Relaxed structures: amorphous SiO2/HfO2 with an oxide layer of 75% B and 25% Sr

Each slab has the added oxide between SiO2 below and HfO2 above. Learned potentials melted, quenched and relaxed it. DFT then relaxed only its middle, for up to 12 steps.

A slab (B6Hf24O107Si24Sr2), relaxed in r2SCAN:
163
Lattice="10.5 0 0 0 10.5 0 0 0 29" pbc="T T F"
O 0.461 9.756 5.289
O 0.655 1.933 5.395
O 9.621 7.134 5.484
O 3.019 0.403 5.722
O 9.746 4.379 5.788
Si 1.363 0.512 5.898
Si 9.87 8.713 5.983
O 8.379 9.39 5.973
Si 10.28 2.947 6.379
Si 9.252 5.818 6.432
O 5.738 10.232 6.402
O 7.651 5.815 6.838
O 3.642 8.702 6.84
Si 4.124 10.233 6.779
O 8.962 2.128 6.917
O 4.944 6.432 6.916
Si 7.14 9.61 7.03
O 2.16 6.698 7.379
O 0.056 8.493 7.436
O 1.25 0.537 7.515
Si 6.43 6.566 7.63
Si 3.674 7.267 7.551
O 0.745 3.134 7.695
O 6.796 8.162 7.693
O 10.139 5.967 7.788
Si 0.728 7.141 8.031
O 7.773 0.113 8.143
O 4.055 0.388 8.273
Si 8.644 1.46 8.369
Si 0.999 1.764 8.552
O 7.583 2.48 9.012
O 3.961 7.389 9.146
O 10.06 1.238 9.203
O 6.143 5.999 9.152
Si 3.89 1.231 9.639
O 2.285 1.789 9.588
O 0.677 7.241 9.66
O 5.053 2.374 9.834
Si 5.083 6.803 10.16
Si 6.63 2.565 10.314
O 9.789 3.316 10.736
O 4.131 0.117 10.78
O 9.105 5.853 10.99
Si 10.27 6.981 10.992
O 5.433 8.189 10.976
O 7.157 3.901 11.093
O 7.041 1.234 11.181
O 4.567 5.761 11.228
Si 8.755 4.29 11.401
O 9.544 8.395 11.402
Si 4.634 9.393 11.717
Sr 0.046 1.446 11.797
O 0.825 6.748 12.194
O 4.081 3.465 12.425
O 3.273 8.95 12.524
Si 7.063 0.517 12.62
Si 4.265 5.004 12.632
O 2.129 0.851 12.743
O 5.766 10.03 12.736
O 8.573 10.359 12.762
Si 9.509 8.996 12.905
O 8.923 4.035 13.064
O 0.777 4.329 13.148
O 2.968 5.765 13.313
O 0.555 9.408 13.292
Si 2.143 9.872 13.311
Si 1.384 5.806 13.364
B 10.132 3.752 13.613
O 6.855 1.649 13.73
O 5.43 5.368 13.739
Sr 3.937 1.818 13.967
O 8.877 8 13.975
O 10.312 2.666 14.461
O 0.814 6.272 14.833
O 2.791 10.014 14.84
Si 5.481 4.762 15.225
Si 6.865 2.049 15.326
B 0.871 2.419 15.342
O 6.65 3.657 15.332
B 8.64 8.034 15.35
O 1.823 3.425 15.485
O 4.082 3.888 15.515
O 2.102 8.008 15.689
O 5.504 1.258 15.836
B 1.087 7.129 15.851
O 1.037 1.265 15.989
O 8.238 1.581 15.976
O 8.468 6.839 15.971
B 2.623 9.241 15.967
O 8.651 9.219 16.01
B 2.887 3.921 16.173
O 5.513 5.878 16.361
O 0.455 6.995 17.083
O 2.961 9.704 17.218
Hf 8.835 0.241 17.278
O 2.734 4.458 17.437
O 0.138 9.755 17.685
Hf 5.233 1.07 17.831
O 6.493 2.553 17.833
O 6.905 10.404 17.849
O 3.325 1.903 17.895
Hf 8.735 6.368 17.856
Hf 1.535 0.797 17.974
O 10.232 1.778 18.133
O 6.955 7.657 18.113
O 3.428 7.028 18.152
O 10.159 4.913 18.323
Hf 5.412 6.294 18.265
Hf 1.644 5.954 18.417
O 7.298 5.182 18.556
O 4.888 9.993 19.228
Hf 3.333 3.335 19.402
Hf 10.401 3.273 19.443
O 4.893 4.677 19.354
Hf 3.344 8.698 19.36
Hf 6.774 9.106 19.408
Hf 6.723 3.501 19.464
Hf 10.427 8.942 19.506
O 8.692 9.959 19.483
O 9.152 7.329 19.602
O 1.774 9.974 19.612
O 1.624 2.094 19.843
O 1.733 4.586 19.823
O 5.071 2.166 19.926
O 1.536 7.423 19.862
O 8.552 2.66 19.963
O 5.161 7.576 19.962
O 3.376 3.379 21.57
O 6.878 3.38 21.57
O 10.379 3.378 21.572
O 3.379 8.629 21.567
O 6.881 8.631 21.567
O 10.381 8.631 21.566
O 3.378 0.852 21.762
O 6.88 0.854 21.764
O 10.378 0.851 21.766
O 3.379 6.103 21.765
O 6.876 6.102 21.765
O 10.375 6.102 21.766
Hf 1.627 7.216 22.05
Hf 1.628 1.966 22.054
Hf 5.129 1.967 22.052
Hf 8.63 1.967 22.055
Hf 5.128 7.218 22.051
Hf 8.626 7.216 22.052
Hf 3.377 4.63 23.154
Hf 6.875 4.63 23.154
Hf 10.377 4.63 23.156
Hf 3.378 9.88 23.152
Hf 6.879 9.881 23.152
Hf 10.378 9.878 23.153
O 1.628 3.334 23.527
O 5.127 3.334 23.524
O 8.629 3.335 23.527
O 1.627 8.584 23.521
O 5.13 8.586 23.522
O 8.628 8.585 23.523
O 1.629 0.525 23.58
O 5.128 0.526 23.576
O 8.627 0.527 23.581
O 1.627 5.776 23.577
O 5.127 5.776 23.579
O 8.624 5.776 23.58

A slab (B6Hf24O107Si24Sr2), relaxed in r2SCAN:
163
Lattice="10.5 0 0 0 10.5 0 0 0 29" pbc="T T F"
O 3.448 8.718 5.269
O 0.634 7.739 5.424
O 6.03 9.548 5.399
O 8.596 8.468 5.758
O 4.009 0.845 5.866
O 7.993 0.663 6.031
Si 2.166 7.961 5.995
Si 4.506 9.771 5.981
O 9.42 3.087 6.149
O 9.349 5.873 6.241
O 2.666 6.396 6.221
Si 7.485 9.611 6.172
O 3.148 3.468 6.333
Si 9.773 7.464 6.314
O 10.472 0.589 6.415
Si 9.185 1.55 6.709
Si 3.411 1.947 6.928
Si 2.521 4.906 6.929
Si 9.834 4.478 6.954
O 0.948 4.583 7.103
O 1.863 9.152 7.11
Si 1.078 0.036 7.471
O 2.069 1.305 7.586
O 4.611 9.432 7.578
O 7.209 9.273 7.735
O 10.144 7.732 7.89
O 4.399 2.02 8.226
O 8.902 1.745 8.309
O 3.348 5.159 8.287
O 9.188 4.302 8.443
Si 5.838 8.989 8.533
O 0.243 10.16 8.811
O 5.655 7.423 8.921
Si 10.394 8.615 9.227
Si 9.102 2.961 9.361
Si 3.789 1.992 9.713
Si 3.29 5.011 9.883
O 5.836 9.9 9.887
O 0.006 2.831 10.143
O 9.078 8.437 10.13
O 1.144 8.178 10.17
O 3.516 3.418 10.283
O 1.814 5.42 10.29
O 7.885 2.917 10.425
Si 5.766 6.762 10.408
O 7.163 5.967 10.496
O 3.387 0.773 10.583
O 4.492 5.782 10.59
O 9.792 5.56 11.127
O 5.673 7.934 11.52
Si 6.11 9.505 11.47
Si 0.849 5.455 11.601
Si 0.317 2.617 11.745
Si 8.27 5.788 11.688
Si 8.851 8.598 11.747
O 1.116 1.232 11.755
Si 1.227 8.354 11.798
O 7.693 9.694 11.796
Si 2.556 0.581 12.119
Si 7.944 2.925 12.08
O 2.356 9.445 12.188
O 1.04 3.988 12.267
O 1.331 6.823 12.375
O 8.347 7.22 12.429
O 10.31 8.969 12.372
O 9.416 2.412 12.508
O 7.783 4.488 12.501
O 5.357 10.438 12.522
O 6.83 2.036 12.754
O 3.191 1.419 13.252
Si 6.155 0.837 13.712
O 7.23 10.42 14.436
O 5.283 1.621 14.772
O 1.858 3.538 15.035
O 8.248 5.421 15.101
O 3.074 8.144 15.121
Hf 3.307 2.235 15.219
O 0.036 6.232 15.282
B 9.099 6.395 15.26
B 4.316 8.243 15.262
O 5.581 8.31 15.349
O 8.751 7.766 15.404
Sr 0.649 8.743 15.48
O 4.462 3.995 15.591
O 1.913 0.677 15.657
Sr 6.855 3.632 15.81
Hf 7.487 9.156 16.015
Hf 0.999 4.774 16.266
O 9.066 10.285 16.533
O 9.961 3.602 16.747
B 4.364 4.787 16.706
B 1.563 0.597 16.945
O 3.714 1.86 17.212
O 3.096 5.155 17.17
O 5.605 5.147 17.279
B 4.831 1.089 17.408
O 4.724 10.221 17.366
O 1.252 9.86 17.531
O 6.043 1.701 17.687
O 1.098 1.64 17.77
B 9.08 3.493 17.765
O 6.919 8.865 17.915
O 0.806 5.659 18.083
O 8.662 2.268 18.233
Hf 9.781 0.407 18.28
O 8.443 4.606 18.28
O 3.025 7.944 18.941
O 9.813 8.913 18.876
Hf 4.657 9.204 19.073
Hf 6.368 5.567 19.164
Hf 2.633 5.522 19.282
O 4.482 5.78 19.433
Hf 6.947 1.815 19.483
Hf 9.895 5.551 19.51
Hf 1.401 8.974 19.496
O 3.103 0.007 19.601
Hf 2.179 1.8 19.565
O 2.89 3.595 19.551
O 8.232 6.728 19.584
O 8.304 0.279 19.655
Hf 7.86 8.716 19.662
O 6.233 3.698 19.948
O 5.756 0.213 20.028
O 0.59 0.405 20.028
O 5.906 7.684 19.951
O 0.199 3.836 20.068
O 0.683 7.11 20.107
O 1.848 2.017 21.667
O 7.098 2.007 21.668
O 1.85 5.505 21.661
O 7.099 5.509 21.665
O 1.85 9.008 21.666
O 7.1 9.003 21.667
O 4.572 2.006 21.86
O 9.821 2.011 21.858
O 4.574 5.506 21.858
O 9.824 5.509 21.854
O 4.574 9.005 21.858
O 9.826 9.011 21.86
Hf 0.441 3.76 22.148
Hf 0.441 7.257 22.145
Hf 0.438 0.262 22.15
Hf 5.689 0.256 22.151
Hf 5.689 3.757 22.15
Hf 5.692 7.255 22.151
Hf 3.104 2.008 23.249
Hf 3.105 5.505 23.246
Hf 8.357 5.506 23.248
Hf 3.106 9.005 23.248
Hf 8.356 9.006 23.249
Hf 8.354 2.008 23.251
O 1.812 0.263 23.62
O 7.061 0.257 23.62
O 1.813 3.763 23.623
O 7.064 3.76 23.62
O 1.814 7.257 23.617
O 7.064 7.258 23.624
O 4.252 0.254 23.673
O 9.502 0.259 23.676
O 4.254 3.756 23.674
O 9.505 3.758 23.673
O 4.254 7.255 23.674
O 9.506 7.256 23.67

A slab (B6Hf24O107Si24Sr2), relaxed in r2SCAN:
163
Lattice="10.5 0 0 0 10.5 0 0 0 29" pbc="T T F"
O 0.962 0.732 5.428
O 6.463 9.793 5.375
O 8.982 10.395 5.436
O 8.366 7.775 5.613
O 3.79 0.089 5.657
O 9.45 2.54 5.677
O 7.145 3.904 5.756
Si 9.97 1.032 6.036
O 9.337 5.275 5.986
Si 7.912 9.303 5.954
O 4.889 5.607 6.059
O 4.597 8.189 6.103
Si 5.062 9.721 6.213
Si 2.286 0.317 6.293
O 4.737 3.018 6.299
Si 8.681 3.822 6.324
Si 5.747 4.28 6.491
Si 9.066 6.73 6.668
Si 4.341 6.861 6.964
O 0.046 7.358 6.998
O 1.889 9.407 7.004
O 2.49 1.681 7.166
O 2.732 6.909 7.309
Si 3.699 2.698 7.489
Si 1.471 7.931 7.562
O 7.829 9.237 7.588
O 9.979 0.842 7.652
O 5.452 10.163 7.752
O 8.748 3.639 7.944
O 8.011 6.479 7.927
O 3.157 4.156 8.029
O 6.177 4.528 8.041
O 5.326 6.929 8.274
Si 6.609 5.971 8.648
Si 6.807 9.943 8.642
O 4.516 2.015 8.708
O 0.675 4.201 8.668
O 7.647 0.794 9.038
Si 9.278 0.821 9.112
O 1.172 8.129 9.129
Si 9.729 3.708 9.219
Si 2.175 4.263 9.277
O 9.747 9.951 9.848
O 9.728 2.206 9.862
O 2.495 5.634 10.03
O 6.442 9.227 10.02
Si 3.87 1.992 10.226
O 6.848 6.05 10.232
O 2.626 3.048 10.26
O 9.321 4.825 10.307
Si 0.222 8.725 10.279
O 3.16 0.629 10.712
O 9.801 7.5 10.872
O 4.071 8.837 11.118
O 5.101 2.311 11.252
O 1.267 9.405 11.303
O 4.76 5.948 11.392
Si 9.356 6.019 11.396
Si 5.641 9.123 11.419
Si 3.204 5.877 11.464
Si 2.814 9.783 11.55
Si 6.354 6.275 11.855
O 2.244 7.084 12.094
O 6.296 7.893 12.222
O 8.012 5.948 12.303
O 5.83 10.471 12.358
O 10.459 5.562 12.528
Si 5.617 1.619 12.629
O 2.55 4.791 12.577
Si 1.454 5.941 12.953
O 2.913 9.853 13.163
O 6.906 2.144 13.406
O 6.032 5.54 13.432
O 4.333 1.688 13.674
B 2.094 10.171 14.209
O 1.445 0.875 14.253
Sr 7.867 4.281 14.363
B 5.272 5.874 14.534
O 1.42 6.478 14.476
O 4.141 6.62 14.453
B 4.134 2.012 14.988
Sr 6.508 0.022 15.099
O 1.989 9.299 15.242
B 1.637 1.787 15.258
O 2.888 2.319 15.484
B 0.677 6.17 15.594
O 5.739 5.398 15.742
O 10.08 5.408 15.725
Hf 3.134 7.757 15.691
O 5.185 1.946 15.86
O 4.743 8.955 16.003
O 0.621 2.142 16.081
O 1.262 6.72 16.709
O 8.82 0.625 17.488
O 6.29 0.203 17.618
O 6.582 3.666 17.614
O 3.662 7.221 17.616
O 8.91 7.135 17.717
O 3.782 0.371 17.814
Hf 10.282 1.866 17.849
O 3.99 3.805 17.775
O 9.422 3.764 17.821
Hf 5.41 5.364 17.763
O 6.173 7.284 17.835
Hf 5.227 2.023 17.922
Hf 10.212 5.708 17.865
Hf 5.113 9.04 17.999
O 0.69 10.399 18.637
O 1.536 2.252 18.922
O 1.455 5.354 19.003
O 0.882 8.096 19.038
B 0.114 9.21 19.051
Hf 7.775 0.302 19.164
Hf 7.896 3.713 19.239
Hf 7.687 7.225 19.235
Hf 2.586 0.47 19.296
Hf 2.742 3.821 19.306
Hf 2.584 7.103 19.293
O 6.659 1.993 19.446
O 6.7 5.413 19.391
O 6.706 9.061 19.486
O 3.681 8.994 19.647
O 9.357 9.182 19.643
O 9.221 1.986 19.743
O 9.211 5.521 19.742
O 3.966 5.556 19.734
O 3.948 2.05 19.757
O 2.782 0.277 21.397
O 8.035 0.282 21.383
O 2.783 3.766 21.404
O 8.035 3.778 21.383
O 2.785 7.264 21.396
O 8.037 7.276 21.38
O 0.06 0.278 21.592
O 5.306 0.278 21.58
O 0.06 3.776 21.595
O 5.307 3.776 21.586
O 0.063 7.279 21.587
O 5.309 7.274 21.577
Hf 4.188 2.026 21.882
Hf 9.444 2.028 21.875
Hf 4.19 5.524 21.881
Hf 9.446 5.528 21.871
Hf 4.192 9.024 21.874
Hf 9.447 9.028 21.872
Hf 1.528 0.274 22.983
Hf 6.776 0.279 22.965
Hf 1.526 3.773 22.988
Hf 6.779 3.779 22.968
Hf 1.527 7.274 22.981
Hf 6.779 7.278 22.963
O 8.066 2.032 23.34
O 8.067 5.532 23.335
O 2.819 9.02 23.345
O 8.066 9.029 23.333
O 0.375 2.026 23.412
O 2.819 2.019 23.361
O 5.627 2.028 23.402
O 0.375 5.529 23.408
O 2.818 5.523 23.356
O 5.628 5.531 23.402
O 0.376 9.026 23.409
O 5.628 9.028 23.395

A slab (B6Hf24O107Si24Sr2), relaxed in r2SCAN:
163
Lattice="10.5 0 0 0 10.5 0 0 0 29" pbc="T T F"
O 3.967 4.629 5.256
O 3.258 1.998 5.492
O 1.226 3.705 5.548
O 4.621 7.228 5.589
Si 2.859 3.557 5.851
O 6.643 5.344 5.919
Si 5.016 5.669 6.003
O 9.648 1.973 6.32
O 9.304 4.615 6.299
O 6.356 9.007 6.254
O 3.869 9.921 6.308
O 8.404 7.239 6.357
Si 10.417 3.417 6.53
Si 4.815 8.59 6.523
O 8.76 9.915 6.481
Si 3.644 0.997 6.738
Si 8.084 5.656 6.684
Si 7.81 8.662 6.886
Si 8.967 0.831 7.268
O 5.014 1.647 7.327
O 2.965 3.715 7.463
O 4.716 5.544 7.581
O 7.546 1.38 7.827
O 2.458 1.23 7.88
O 0.539 3.223 8.049
O 4.599 8.04 8.053
O 2.336 6.853 8.236
O 8.011 5.58 8.312
Si 2.073 2.758 8.415
Si 6.07 1.26 8.474
Si 3.93 6.607 8.479
O 7.625 8.585 8.519
O 9.85 0.458 8.563
O 5.637 10.237 8.842
O 10.43 6.488 9.037
O 0.984 8.976 9.128
Si 1.239 7.394 9.302
Si 9.051 5.771 9.554
Si 6.589 9.197 9.609
O 5.957 2.218 9.739
Si 0.275 10.298 9.702
O 2.495 3.202 9.897
O 4.1 6.152 10.009
O 9.323 4.366 10.32
O 1.321 0.792 10.449
O 5.842 8.188 10.609
O 7.436 10.197 10.56
O 8.371 6.705 10.683
O 1.829 7.227 10.815
O 9.9 9.867 11.002
Si 5.914 2.52 11.322
Si 3.159 6.431 11.306
Si 2.984 3.51 11.417
O 9.892 2.105 11.473
O 4.59 3.42 11.537
Si 8.971 3.422 11.6
O 7.365 3.18 11.682
Si 8.487 9.971 11.731
Si 0.839 1.43 11.905
O 2.632 5.024 11.888
O 5.65 1.217 12.225
Si 5.554 7.899 12.201
O 2.04 2.511 12.304
Si 8.198 6.987 12.257
O 4.047 7.314 12.333
O 8.485 8.549 12.498
O 6.648 6.764 12.66
O 7.995 0.373 12.994
O 9.469 4.061 13.008
O 5.769 9.266 13.027
O 9.415 6.397 13.142
O 0.722 0.527 13.209
Si 6.352 0.269 13.335
B 9.977 5.212 13.523
O 0.508 5.159 14.406
Sr 10.116 9.001 14.399
O 3.985 3.068 14.571
O 1.454 7.348 14.742
O 6.083 0.699 14.82
Sr 2.256 1.61 14.866
B 1.403 5.979 15.081
O 3.655 8.086 15.323
B 2.311 8.334 15.276
B 4.818 3.551 15.457
O 8.559 7.636 15.524
O 5.204 4.876 15.72
O 1.788 9.533 15.671
O 2.15 5.456 16.053
B 4.241 8.617 16.444
O 5.421 2.729 16.488
O 5.406 9.218 16.533
B 7.986 7.451 16.666
Hf 5.624 0.718 16.786
O 3.475 0.91 17.243
O 7.576 6.217 17.31
O 7.537 0.815 17.535
O 0.243 0.814 17.628
Hf 5.675 4.631 17.595
O 3.429 8.544 17.6
O 7.797 8.507 17.607
O 0.215 3.573 17.723
O 7.46 3.657 17.837
O 0.148 6.102 17.782
O 0.221 8.836 17.82
O 3.694 3.957 17.948
Hf 1.845 4.843 17.94
Hf 1.955 10.116 17.935
Hf 9.079 4.873 18.191
Hf 9.091 10.153 18.177
O 5.385 6.342 18.784
O 5.475 1.162 18.936
Hf 7.252 2.18 19.243
Hf 3.782 2.291 19.155
O 2.208 6.364 19.217
Hf 0.31 2.197 19.261
Hf 0.277 7.472 19.259
Hf 7.189 7.471 19.26
Hf 3.857 7.593 19.337
O 2.082 1.073 19.395
O 9.04 1.069 19.593
O 8.903 6.313 19.588
O 5.585 3.543 19.687
O 1.915 3.58 19.713
O 2.046 8.878 19.697
O 9.105 3.586 19.761
O 5.575 8.697 19.766
O 8.995 8.85 19.768
O 0.281 2.408 21.379
O 3.785 2.408 21.384
O 7.282 2.41 21.382
O 0.283 7.657 21.38
O 3.785 7.658 21.383
O 7.278 7.659 21.384
O 0.285 4.933 21.575
O 3.786 4.935 21.575
O 7.28 4.936 21.577
O 0.283 10.185 21.575
O 3.786 10.185 21.576
O 7.281 10.187 21.574
Hf 2.035 3.819 21.863
Hf 5.533 3.818 21.867
Hf 9.032 3.819 21.864
Hf 2.033 9.07 21.861
Hf 5.534 9.068 21.865
Hf 9.032 9.07 21.864
Hf 0.284 1.157 22.964
Hf 3.786 1.154 22.967
Hf 7.284 1.155 22.966
Hf 0.285 6.405 22.963
Hf 3.785 6.405 22.966
Hf 7.282 6.404 22.968
O 5.537 2.449 23.342
O 9.035 2.449 23.339
O 2.03 2.45 23.337
O 2.031 7.699 23.333
O 5.533 7.698 23.34
O 9.035 7.696 23.334
O 2.036 0.009 23.388
O 5.534 0.006 23.393
O 9.032 0.007 23.39
O 2.036 5.257 23.39
O 5.532 5.255 23.398
O 9.033 5.255 23.39

A slab (B6Hf24O107Si24Sr2), relaxed in r2SCAN:
163
Lattice="10.5 0 0 0 10.5 0 0 0 29" pbc="T T F"
O 2.502 4.258 5.197
O 5.231 5.897 5.419
O 10.445 3.09 5.615
Si 3.899 4.96 5.847
O 7.493 2.953 6.041
O 7.966 6.501 6.076
Si 1.437 3.488 6.21
O 4.702 3.563 6.174
Si 9.06 3.06 6.556
Si 6.396 6.218 6.563
O 0.376 6.528 6.589
O 3.147 6.063 6.819
O 2.119 2.193 6.874
Si 6.14 3.351 6.923
Si 9.309 6.097 6.959
O 9.16 4.525 7.2
O 5.918 7.503 7.419
O 6.425 4.864 7.5
Si 1.668 5.991 7.51
O 9.197 1.808 7.589
O 1.319 4.409 7.57
O 10.242 9.231 7.78
O 5.834 2.175 7.993
O 3.481 0.656 8.239
O 5.696 10.062 8.158
Si 2.323 1.757 8.427
O 9.209 6.753 8.407
Si 6.169 8.598 8.579
Si 5.029 0.92 8.658
Si 9.338 8.427 8.731
O 7.749 8.847 8.77
O 0.892 1.212 8.948
O 1.892 6.64 8.989
Si 9.854 1.72 9.072
O 2.978 2.889 9.38
O 9.831 3.236 9.703
O 5.313 8.346 9.941
O 9.08 0.794 10.152
O 5.046 0.623 10.319
O 9.849 8.781 10.37
Si 1.488 6.172 10.479
O 0.002 5.622 10.718
Si 3.061 3.457 10.86
Si 5.112 9.612 10.945
Si 9.892 4.145 11.009
O 2.292 4.856 10.97
Si 9.755 10.19 11.149
O 4.574 3.923 11.183
O 1.809 7.391 11.525
O 8.482 4.642 11.603
O 6.337 5.804 11.671
O 0.547 0.516 11.82
O 3.78 9.182 11.798
O 2.486 2.378 11.938
O 6.339 9.541 11.976
Si 4.978 5.15 12.136
O 0.043 3.201 12.201
Si 7.778 5.88 12.333
O 4.038 6.443 12.316
Si 3.168 7.782 12.275
O 8.087 7.462 12.404
Si 1.02 1.915 12.482
O 8.834 9.97 12.507
Si 7.598 8.977 12.775
O 5.181 4.417 13.575
O 7.949 5.344 13.914
O 2.941 8.048 13.941
O 1.118 1.751 14.12
O 0.639 8.813 14.175
O 7.074 9.179 14.341
B 1.755 8.245 14.588
B 8.534 5.995 14.933
O 5.635 7.331 14.876
Si 4.588 4.462 15.043
O 8.98 7.253 14.979
B 6.093 8.613 15.076
O 3.413 5.552 15.293
O 3.977 2.952 15.376
Sr 7.787 2.922 15.649
Si 0.858 1.669 15.708
O 1.802 7.777 15.945
Hf 10.158 8.531 15.907
Hf 3.981 7.459 15.992
O 5.793 4.626 16.1
O 8.724 5.216 16.103
O 5.335 9.244 16.101
O 9.976 2.238 16.244
O 1.268 0.184 16.302
O 8.938 9.947 16.287
B 3.305 2.898 16.546
O 1.952 2.67 16.571
Sr 1.48 5.215 16.986
B 8.638 6.052 17.213
O 9.722 6.878 17.485
O 4.147 6.276 17.643
O 3.848 3.408 17.74
O 3.714 0.733 17.91
O 7 0.716 17.88
O 7.471 6.03 17.931
O 3.571 8.67 17.861
O 7.068 3.36 17.972
Hf 5.607 4.743 18.122
O 7.094 8.694 18.11
O 0.153 9.079 18.052
Hf 2.018 10.046 18.058
Hf 5.377 9.991 18.186
Hf 8.651 10.025 18.204
O 10.318 4.339 18.555
O 1.808 6.418 19.101
O 1.599 1.08 19.252
O 9.073 1.194 19.332
Hf 7.068 2.1 19.442
B 9.377 4.774 19.439
Hf 3.645 7.3 19.43
Hf 3.637 2.168 19.46
Hf 0.204 2.49 19.514
Hf 0.192 7.541 19.468
Hf 7.156 7.335 19.554
O 5.357 0.965 19.741
O 5.495 6.173 19.687
O 5.306 3.495 19.883
O 9.129 6.048 19.867
O 5.309 8.725 19.892
O 8.875 8.709 19.944
O 1.932 8.812 19.937
O 1.977 3.437 20
O 8.772 3.662 20.042
O 0.135 2.343 21.611
O 3.632 2.343 21.611
O 7.135 2.345 21.61
O 0.136 7.593 21.613
O 3.634 7.593 21.614
O 7.138 7.594 21.613
O 0.141 4.87 21.808
O 3.639 4.869 21.807
O 7.14 4.872 21.805
O 0.139 10.119 21.807
O 3.638 10.119 21.807
O 7.139 10.12 21.804
Hf 1.889 3.755 22.097
Hf 5.389 3.756 22.095
Hf 8.889 3.757 22.095
Hf 1.888 9.005 22.099
Hf 5.388 9.007 22.096
Hf 8.888 9.006 22.097
Hf 0.139 1.092 23.195
Hf 3.639 1.092 23.195
Hf 7.14 1.093 23.194
Hf 0.141 6.341 23.197
Hf 3.641 6.34 23.197
Hf 7.141 6.341 23.197
O 1.885 2.385 23.57
O 5.386 2.386 23.566
O 8.886 2.386 23.566
O 1.892 5.193 23.622
O 5.392 5.194 23.621
O 8.89 5.195 23.621
O 1.886 7.635 23.572
O 5.387 7.636 23.569
O 8.889 7.636 23.57
O 1.89 10.444 23.621
O 5.391 10.445 23.62
O 8.889 10.444 23.621

A slab (B6Hf24O107Si24Sr2), relaxed in r2SCAN:
163
Lattice="10.5 0 0 0 10.5 0 0 0 29" pbc="T T F"
O 4.016 4.548 5.413
O 1.372 5.433 5.532
O 9.2 5.596 5.485
O 5.059 8.904 5.493
O 6.581 5.103 5.619
O 3.246 7.139 5.592
O 7.426 7.683 5.658
O 7.062 10.428 5.731
O 5.934 2.507 5.776
O 8.515 2.015 5.88
O 2.529 9.743 5.871
Si 2.9 5.617 6
O 0.161 3.307 6.052
Si 5.436 4.038 6.084
Si 7.759 6.128 6.067
O 0.315 0.647 6.182
Si 0.003 4.905 6.206
Si 3.629 8.592 6.164
Si 6.535 8.962 6.16
Si 7.073 1.446 6.31
Si 9.963 1.967 6.582
Si 1.467 10.311 6.955
O 2.956 5.472 7.625
O 5.168 4.098 7.699
O 7.894 6.068 7.678
O 0.84 8.974 7.674
O 10.377 5.223 7.805
O 3.792 8.636 7.8
O 6.391 8.9 7.798
O 7.075 1.338 7.929
O 2.117 0.875 8.029
O 9.82 1.981 8.202
O 5.305 6.587 8.159
Si 4.356 5.309 8.424
O 4.625 1.343 8.508
Si 5.158 8.145 8.541
Si 9.157 5.873 8.658
O 9.659 7.35 9.137
Si 0.071 8.69 9.089
Si 3.176 1.171 9.245
Si 6.093 1.644 9.174
O 9.675 10.028 9.33
Si 9.761 1.13 9.559
O 6.43 3.135 9.809
O 8.691 4.808 9.788
O 4.146 5.431 10.038
O 3.109 2.529 10.184
O 5.2 7.945 10.151
O 6.113 0.523 10.346
O 1.166 8.538 10.269
O 3.028 10.411 10.281
O 0.544 1.535 10.464
O 8.506 1.554 10.476
Si 7.383 4.234 10.571
Si 5.178 6.429 10.843
O 6.55 5.579 10.928
Si 2.082 9.467 11.217
Si 3.391 2.686 11.803
Si 5.751 0.532 11.929
Si 8.317 1.97 12.045
O 7.876 3.542 11.968
Si 0.685 1.343 12.085
O 4.494 1.521 12.16
O 2.986 8.542 12.159
O 1.124 10.299 12.241
O 4.897 6.843 12.391
O 5.44 9.522 12.38
O 1.918 2.304 12.53
O 3.664 4.019 12.621
O 7.098 1.106 12.68
O 9.752 1.701 12.764
Si 4.426 8.368 12.857
Sr 5.275 5.054 14.389
O 4.315 8.21 14.454
Hf 2.491 3.248 14.625
O 4.556 2.851 14.831
O 0.584 4.098 14.795
O 8.71 8.562 15.015
O 5.565 10.164 15.006
O 1.868 1.45 15.061
O 8.542 6.108 15.139
B 9.259 7.248 15.176
B 9.527 9.504 15.388
O 3.086 5.171 15.536
O 0.087 7.166 15.482
B 4.936 9.065 15.513
O 10.321 10.401 15.66
Hf 5.684 1.467 15.791
O 7.399 2.557 15.852
Hf 10.177 5.156 16.086
Sr 2.415 7.832 16.357
O 4.695 8.649 16.729
O 2.278 3.292 16.777
B 2.573 4.76 16.811
Hf 1.232 1.218 16.903
O 4.191 1.437 17.044
O 1.393 5.549 17.301
O 6.721 0.72 17.532
O 2.055 10.036 17.495
O 9.415 3.97 17.629
Hf 7.971 2.437 17.741
O 9.846 1.248 17.882
O 3.502 4.9 17.937
O 9.239 6.516 18.006
O 6.062 3.538 18.134
O 9.872 8.79 18.254
Hf 3.856 2.777 18.376
B 10.054 7.507 18.541
O 2.098 1.748 18.814
O 3.141 7.56 18.909
O 5.464 6.969 19.076
B 4.464 7.887 19.14
Hf 6.308 0.273 19.44
Hf 5.99 5.084 19.429
Hf 9.704 5.083 19.364
Hf 2.318 5.748 19.403
O 0.499 6.889 19.429
Hf 2.739 10.446 19.36
Hf 9.542 10.423 19.422
O 4.508 1.265 19.644
O 7.902 1.502 19.628
O 4.603 9.181 19.724
O 0.962 4.28 19.906
O 7.879 4.462 19.918
O 7.824 9.43 19.95
O 4.293 4.25 20.032
O 0.928 9.838 20.035
O 2.646 0.169 21.6
O 6.148 0.168 21.597
O 9.645 0.169 21.602
O 2.647 5.417 21.588
O 6.149 5.418 21.587
O 9.647 5.417 21.587
O 2.647 2.888 21.787
O 6.144 2.889 21.788
O 9.645 2.89 21.788
O 2.647 8.143 21.792
O 6.145 8.142 21.791
O 9.646 8.142 21.792
Hf 0.896 4.003 22.069
Hf 4.396 4.002 22.071
Hf 7.895 4.004 22.07
Hf 0.896 9.256 22.084
Hf 4.397 9.255 22.082
Hf 7.896 9.256 22.083
Hf 2.646 1.419 23.182
Hf 6.146 1.417 23.181
Hf 9.645 1.421 23.183
Hf 2.646 6.664 23.174
Hf 6.145 6.665 23.174
Hf 9.645 6.663 23.174
O 0.896 5.368 23.544
O 4.397 5.368 23.544
O 7.899 5.37 23.544
O 0.897 0.123 23.559
O 4.4 0.121 23.556
O 7.894 0.122 23.558
O 0.896 2.565 23.599
O 4.394 2.563 23.602
O 7.894 2.565 23.6
O 0.896 7.809 23.603
O 4.394 7.809 23.604
O 7.894 7.809 23.603
